Relaxed crystal structures

EuTi2Sb2O (P4/mmm), relaxed in r2SCAN:
{"group": "P4/mmm", "cell": {"a": 4.055, "c": 7.866}, "sites": [["Eu", "1a", 0, 0, 0], ["Ti", "2e", 0, 0.5, 0.5], ["Sb", "2h", 0.5, 0.5, 0.2397], ["O", "1b", 0, 0, 0.5]]}

SrTi2Sb2O (P4/mmm), relaxed in r2SCAN:
{"group": "P4/mmm", "cell": {"a": 4.089, "c": 7.959}, "sites": [["Sr", "1a", 0, 0, 0], ["Ti", "2e", 0, 0.5, 0.5], ["Sb", "2h", 0.5, 0.5, 0.2455], ["O", "1b", 0, 0, 0.5]]}

NaNiSbO4 (Imma), relaxed in r2SCAN:
{"group": "Imma", "cell": {"a": 6.24, "b": 6.253, "c": 8.811}, "sites": [["Na", "4e", 0, 0.25, 0.6149], ["Ni", "4a", 0, 0, 0], ["Sb", "4c", 0.25, 0.25, 0.25], ["O", "8h", 0, 0.0372, 0.2441], ["O", "8i", 0.2179, 0.25, 0.0303]]}

NaNiSbO4 (P2/c), relaxed in r2SCAN:
{"group": "P2/c", "cell": {"a": 5.857, "b": 6.059, "c": 5.278, "beta": 110.45}, "sites": [["Na", "2f", 0.5, 0.872, 0.25], ["Ni", "2e", 0, 0.1209, 0.25], ["Sb", "2e", 0, 0.6345, 0.25], ["O", "4g", 0.1986, 0.1307, 0.9782], ["O", "4g", 0.1865, 0.6171, 0.9936]]}
